Relaxed structures from a DFT study of interstitial Li at the prismatic stacking fault on (11-20) in GaN (P63mc)

They can include metastable forms and reference structures, such as a clean host or a free molecule. Learned potentials proposed many of the starting structures, and made any amorphous part.

A guest at one site (Ga120LiN120, charge +1), relaxed in r2SCAN:
241
Lattice="10.3685 0 0 0 11.0286 0 -2.5921 0 24.0629" pbc="T T T"
Ga 0.003 0.921 0.724
N 3.234 0.921 0.723
Ga 5.187 0.921 0.724
N 8.419 0.921 0.722
N 0.642 4.598 0.723
Ga 2.595 4.598 0.725
N 5.826 4.598 0.723
Ga 7.779 4.599 0.724
Ga 0.003 6.435 0.723
N 3.235 6.435 0.724
Ga 5.187 6.435 0.725
N 8.419 6.436 0.723
N 0.642 10.113 0.721
Ga 2.595 10.113 0.725
N 5.827 10.112 0.724
Ga 7.779 10.113 0.724
N 0.642 1.841 2.314
Ga 2.595 1.842 2.313
N 5.826 1.841 2.314
Ga 7.779 1.842 2.312
Ga 0.003 3.678 2.313
N 3.234 3.679 2.315
Ga 5.187 3.678 2.313
N 8.418 3.679 2.314
N 0.642 7.355 2.313
Ga 2.595 7.355 2.313
N 5.826 7.355 2.315
Ga 7.779 7.356 2.313
Ga 0.003 9.192 2.311
N 3.235 9.193 2.314
Ga 5.187 9.192 2.314
N 8.418 9.193 2.315
Ga 0.002 0.92 3.902
N 3.233 0.923 3.905
Ga 5.186 0.92 3.902
N 8.418 0.922 3.904
N 0.641 4.597 3.905
Ga 2.594 4.599 3.902
N 5.825 4.597 3.906
Ga 7.778 4.6 3.902
Ga 0.002 6.434 3.9
N 3.234 6.437 3.905
Ga 5.186 6.434 3.903
N 8.418 6.437 3.906
N 0.642 10.112 3.902
Ga 2.594 10.114 3.901
N 5.826 10.111 3.906
Ga 7.778 10.114 3.903
N 0.64 1.838 5.498
Ga 2.593 1.845 5.491
N 5.824 1.838 5.497
Ga 7.777 1.844 5.488
Ga 0.001 3.676 5.492
N 3.232 3.682 5.498
Ga 5.185 3.676 5.492
N 8.416 3.682 5.498
N 0.641 7.352 5.496
Ga 2.594 7.358 5.491
N 5.825 7.352 5.499
Ga 7.778 7.358 5.493
Ga 0.001 9.189 5.485
N 3.233 9.195 5.496
Ga 5.186 9.189 5.492
N 8.417 9.196 5.5
Ga -0.004 0.911 7.076
N 3.228 0.93 7.089
Ga 5.178 0.909 7.074
N 8.414 0.927 7.085
N 0.638 4.589 7.088
Ga 2.589 4.61 7.077
N 5.822 4.59 7.089
Ga 7.772 4.612 7.075
Ga -0.003 6.422 7.073
N 3.231 6.443 7.088
Ga 5.182 6.424 7.078
N 8.415 6.445 7.091
N 0.639 10.107 7.079
Ga 2.591 10.124 7.072
N 5.823 10.105 7.09
Ga 7.772 10.123 7.078
N 0.641 1.836 8.675
N 5.827 1.836 8.668
Ga 2.585 1.863 8.675
Ga 7.769 1.863 8.66
Ga -0.001 3.664 8.678
N 3.237 3.684 8.671
Ga 5.181 3.663 8.678
N 8.423 3.682 8.666
N 5.834 7.349 8.673
N 0.649 7.351 8.664
Ga 2.595 7.372 8.676
Ga 7.775 7.37 8.682
Ga -0.003 9.168 8.65
N 3.248 9.196 8.662
Ga 5.191 9.171 8.677
N 8.423 9.199 8.681
Ga 0.001 0.945 10.235
Ga 5.168 0.938 10.215
N 3.231 0.98 10.238
N 8.424 0.982 10.224
N 0.656 4.546 10.237
N 5.839 4.538 10.238
Ga 2.599 4.587 10.227
Ga 7.779 4.579 10.221
Ga 5.188 6.448 10.229
Ga 0.004 6.454 10.218
N 3.246 6.496 10.237
N 8.431 6.486 10.241
N 0.671 10.06 10.195
Ga 2.618 10.101 10.21
N 5.838 10.059 10.243
Ga 7.779 10.1 10.237
Ga 7.713 1.023 12.01
Ga 0.07 9.992 11.991
N 0.627 0.943 12.103
Ga 2.584 0.929 12.085
N 5.803 0.993 12.076
N 3.251 4.548 12.081
N 8.43 4.519 12.081
Ga 0.002 4.607 12.074
Ga 5.192 4.581 12.083
Ga 7.775 6.428 12.081
N 0.65 6.513 12.077
Ga 2.595 6.455 12.08
N 5.837 6.49 12.085
N 3.231 10.053 12.081
Ga 5.173 10.096 12.079
N 8.448 10.071 12.109
Li -1.204 0.005 13.631
N 8.435 1.804 13.646
Ga 0.065 1.95 13.629
Ga 5.158 1.867 13.64
N 0.663 3.737 13.65
Ga 2.61 3.682 13.639
Ga 7.775 3.655 13.643
N 8.418 7.324 13.65
Ga -0.006 7.364 13.645
Ga 5.167 7.358 13.637
Ga 7.721 9.105 13.621
Ga 2.59 9.171 13.641
N 5.804 9.194 13.648
N 3.215 1.839 13.651
N 5.831 3.679 13.654
N 3.227 7.348 13.653
N 0.629 9.204 13.656
N 0.612 0.923 15.221
Ga 2.58 0.912 15.245
N 5.788 0.934 15.238
N 3.23 4.592 15.241
Ga 5.18 4.609 15.247
N 8.411 4.578 15.237
Ga 2.588 6.426 15.248
N 5.818 6.443 15.234
Ga 7.765 6.412 15.247
N 0.635 6.451 15.242
N 3.211 10.102 15.239
Ga 5.162 10.12 15.244
N 8.428 10.122 15.201
Ga 7.709 0.945 15.304
Ga -0.008 4.622 15.257
Ga 0.062 10.076 15.326
Ga -0.008 1.844 16.835
N 3.214 1.837 16.827
N 8.406 1.847 16.843
Ga 5.163 1.851 16.846
N 0.633 3.679 16.825
Ga 2.587 3.679 16.835
N 5.817 3.682 16.829
Ga 7.768 3.686 16.845
Ga -0.003 7.339 16.848
N 3.236 7.347 16.83
Ga 5.188 7.355 16.833
N 8.413 7.356 16.819
N 5.825 9.2 16.818
Ga 7.777 9.195 16.821
N 0.656 9.172 16.873
Ga 2.613 9.181 16.851
N 0.634 0.921 18.418
Ga 2.588 0.919 18.43
N 5.819 0.925 18.42
Ga 7.77 0.921 18.441
N -1.954 4.602 18.423
Ga -0.001 4.594 18.432
N 3.229 4.594 18.421
Ga 5.181 4.601 18.429
N 0.64 6.429 18.427
Ga 2.594 6.431 18.43
N 5.824 6.439 18.42
Ga 7.775 6.44 18.428
N -1.955 10.112 18.41
N 3.236 10.112 18.426
Ga 5.188 10.114 18.428
Ga -0.003 10.115 18.452
N -1.953 1.842 20.015
Ga 0 1.841 20.021
N 3.23 1.839 20.012
Ga 5.182 1.843 20.021
N 0.639 3.676 20.014
Ga 2.592 3.677 20.02
N 5.823 3.68 20.011
Ga 7.775 3.681 20.02
N -1.951 7.357 20.01
Ga 0.002 7.353 20.023
N 3.233 7.354 20.013
Ga 5.185 7.356 20.018
N 0.642 9.191 20.021
Ga 2.596 9.191 20.023
N 5.826 9.194 20.01
Ga 7.777 9.192 20.016
N 0.641 0.92 21.604
Ga 2.594 0.92 21.61
N 5.825 0.922 21.603
Ga 7.777 0.922 21.611
N -1.951 4.599 21.604
Ga 0.002 4.597 21.61
N 3.233 4.597 21.604
Ga 5.186 4.599 21.609
N 0.642 6.434 21.606
Ga 2.595 6.434 21.61
N 5.826 6.436 21.603
Ga 7.778 6.436 21.608
N -1.951 10.113 21.6
Ga 0.002 10.112 21.615
N 3.234 10.112 21.606
Ga 5.187 10.113 21.608
N -1.95 1.842 23.195
Ga 0.003 1.841 23.199
N 3.234 1.841 23.195
Ga 5.186 1.842 23.198
N 0.642 3.678 23.195
Ga 2.595 3.678 23.198
N 5.826 3.679 23.194
Ga 7.779 3.679 23.198
N -1.95 7.356 23.194
Ga 0.003 7.355 23.199
N 3.234 7.355 23.195
Ga 5.187 7.356 23.198
N 0.642 9.192 23.198
Ga 2.595 9.192 23.2
N 5.826 9.193 23.194
Ga 7.779 9.193 23.196

A guest at one site (Ga120LiN120, charge +1), relaxed in r2SCAN:
241
Lattice="10.3685 0 0 0 11.0286 0 -2.5921 0 24.0629" pbc="T T T"
Ga -0.001 0.919 0.722
N 3.23 0.919 0.721
Ga 5.183 0.919 0.723
N 8.414 0.919 0.721
N 0.638 4.596 0.721
Ga 2.591 4.597 0.722
N 5.822 4.596 0.721
Ga 7.775 4.596 0.723
Ga -0.001 6.433 0.723
N 3.23 6.434 0.721
Ga 5.183 6.433 0.721
N 8.415 6.433 0.722
N 0.638 10.11 0.722
Ga 2.591 10.111 0.722
N 5.822 10.111 0.719
Ga 7.775 10.111 0.723
N 0.638 1.839 2.312
Ga 2.59 1.84 2.31
N 5.822 1.839 2.312
Ga 7.775 1.84 2.311
Ga -0.002 3.676 2.311
N 3.23 3.677 2.312
Ga 5.183 3.676 2.311
N 8.414 3.677 2.313
N 0.638 7.353 2.313
Ga 2.591 7.354 2.311
N 5.822 7.353 2.311
Ga 7.775 7.353 2.311
Ga -0.001 9.19 2.312
N 3.23 9.191 2.313
Ga 5.183 9.19 2.309
N 8.415 9.191 2.313
Ga -0.003 0.918 3.899
N 3.229 0.92 3.902
Ga 5.182 0.918 3.9
N 8.413 0.921 3.904
N 0.637 4.595 3.904
Ga 2.589 4.598 3.9
N 5.821 4.595 3.903
Ga 7.774 4.597 3.9
Ga -0.002 6.432 3.901
N 3.229 6.435 3.904
Ga 5.182 6.432 3.898
N 8.414 6.435 3.903
N 0.637 10.109 3.904
Ga 2.59 10.112 3.901
N 5.821 10.11 3.9
Ga 7.774 10.112 3.899
N 0.635 1.836 5.495
Ga 2.588 1.842 5.486
N 5.819 1.836 5.496
Ga 7.772 1.843 5.489
Ga -0.004 3.674 5.49
N 3.227 3.68 5.496
Ga 5.18 3.674 5.489
N 8.412 3.679 5.496
N 0.636 7.35 5.497
Ga 2.589 7.356 5.491
N 5.821 7.35 5.494
Ga 7.774 7.356 5.489
Ga -0.002 9.187 5.49
N 3.228 9.193 5.498
Ga 5.181 9.187 5.483
N 8.413 9.193 5.494
Ga -0.011 0.908 7.071
N 3.226 0.925 7.082
Ga 5.176 0.909 7.074
N 8.407 0.928 7.087
N 0.634 4.588 7.087
Ga 2.584 4.61 7.073
N 5.818 4.587 7.086
Ga 7.769 4.608 7.075
Ga -0.007 6.422 7.076
N 3.227 6.443 7.088
Ga 5.177 6.42 7.07
N 8.411 6.441 7.085
N 0.635 10.103 7.087
Ga 2.583 10.121 7.076
N 5.819 10.105 7.077
Ga 7.771 10.122 7.069
Ga 5.177 9.166 8.648
N 0.638 1.834 8.666
N 5.821 1.834 8.673
Ga 2.58 1.861 8.658
Ga 7.765 1.861 8.672
Ga -0.008 3.661 8.676
N 3.235 3.68 8.664
Ga 5.179 3.662 8.676
N 8.417 3.682 8.668
N 0.645 7.347 8.671
N 5.829 7.349 8.661
Ga 2.587 7.368 8.68
Ga 7.774 7.37 8.674
Ga 0.002 9.169 8.674
N 3.234 9.197 8.679
N 8.427 9.194 8.659
Ga -0.02 0.936 10.213
Ga 5.18 0.943 10.233
N 3.236 0.98 10.221
N 8.411 0.978 10.236
N 0.65 4.536 10.236
N 5.836 4.545 10.234
Ga 2.59 4.577 10.219
Ga 7.779 4.585 10.225
Ga -0.001 6.447 10.227
N 3.242 6.484 10.238
Ga 5.184 6.452 10.216
N 8.426 6.494 10.235
N 0.649 10.057 10.241
Ga 2.591 10.098 10.235
N 5.851 10.058 10.192
Ga 7.798 10.099 10.208
Ga 2.524 1.022 12.007
Ga 5.25 9.99 11.988
N 5.807 0.941 12.1
Ga 7.764 0.927 12.083
N 0.615 0.992 12.074
N 3.242 4.518 12.079
N 8.431 4.546 12.078
Ga 0.003 4.579 12.08
Ga 5.182 4.606 12.072
Ga 2.586 6.426 12.079
N 0.648 6.488 12.082
N 5.83 6.512 12.074
Ga 7.775 6.453 12.078
Ga -0.015 10.094 12.076
N 3.26 10.07 12.107
N 8.411 10.051 12.078
Li 3.977 0.004 13.629
N 3.246 1.802 13.643
N 8.395 1.837 13.648
Ga -0.031 1.865 13.638
Ga 5.245 1.948 13.627
Ga 2.586 3.654 13.641
N 5.843 3.735 13.647
Ga 7.79 3.68 13.636
N 3.229 7.322 13.647
Ga -0.022 7.356 13.635
Ga 5.174 7.362 13.643
Ga 2.533 9.103 13.618
N 0.615 9.193 13.645
Ga 7.77 9.169 13.639
N 0.642 3.677 13.652
N 8.407 7.346 13.651
N 5.809 9.202 13.653
N 0.6 0.932 15.236
N 5.792 0.921 15.218
Ga 7.76 0.911 15.243
Ga -0.009 4.607 15.245
N 3.223 4.576 15.235
N 8.41 4.59 15.239
N 0.63 6.442 15.232
Ga 2.577 6.411 15.245
N 5.815 6.449 15.24
Ga 7.768 6.424 15.246
Ga -0.026 10.118 15.242
N 3.24 10.121 15.198
N 8.391 10.1 15.237
Ga 2.521 0.943 15.302
Ga 5.172 4.62 15.255
Ga 5.242 10.075 15.324
Ga -0.026 1.849 16.843
N 3.218 1.845 16.841
Ga 5.173 1.842 16.833
N 8.394 1.835 16.825
N 0.628 3.68 16.827
Ga 2.579 3.684 16.843
N 5.813 3.677 16.823
Ga 7.767 3.677 16.833
Ga 5.177 7.337 16.846
N 8.416 7.345 16.828
Ga 0 7.353 16.831
N 3.225 7.354 16.817
N 0.636 9.199 16.816
Ga 2.589 9.193 16.819
Ga 7.793 9.179 16.849
N 5.836 9.17 16.87
N 0.631 0.923 18.418
Ga 2.582 0.92 18.439
N 5.814 0.919 18.416
Ga 7.768 0.917 18.428
N -1.959 4.592 18.419
Ga -0.007 4.6 18.427
N 3.226 4.6 18.421
Ga 5.179 4.592 18.43
N 0.636 6.437 18.417
Ga 2.587 6.438 18.426
N 5.82 6.427 18.425
Ga 7.774 6.43 18.428
N -1.952 10.11 18.424
Ga 0 10.113 18.426
N 3.225 10.11 18.408
Ga 5.177 10.113 18.449
N -1.959 1.837 20.01
Ga -0.006 1.841 20.019
N 3.227 1.841 20.013
Ga 5.18 1.839 20.019
N 0.634 3.678 20.009
Ga 2.587 3.679 20.018
N 5.819 3.674 20.011
Ga 7.773 3.675 20.018
N -1.956 7.352 20.011
Ga -0.003 7.354 20.016
N 3.23 7.355 20.008
Ga 5.182 7.351 20.021
N 0.637 9.192 20.008
Ga 2.589 9.19 20.014
N 5.822 9.189 20.019
Ga 7.776 9.189 20.021
N 0.637 0.92 21.601
Ga 2.589 0.92 21.609
N 5.821 0.918 21.602
Ga 7.774 0.918 21.608
N -1.955 4.595 21.602
Ga -0.003 4.597 21.607
N 3.229 4.597 21.602
Ga 5.182 4.595 21.608
N 0.637 6.434 21.601
Ga 2.59 6.434 21.606
N 5.822 6.432 21.604
Ga 7.775 6.432 21.608
N -1.954 10.11 21.604
Ga -0.002 10.111 21.606
N 3.229 10.111 21.598
Ga 5.182 10.11 21.613
N -1.955 1.839 23.193
Ga -0.002 1.84 23.196
N 3.23 1.839 23.194
Ga 5.183 1.839 23.197
N 0.638 3.677 23.192
Ga 2.59 3.677 23.196
N 5.822 3.676 23.193
Ga 7.775 3.676 23.196
N -1.954 7.353 23.193
Ga -0.001 7.354 23.196
N 3.23 7.354 23.192
Ga 5.183 7.353 23.197
N 0.638 9.191 23.192
Ga 2.59 9.19 23.194
N 5.823 9.19 23.196
Ga 7.776 9.19 23.198
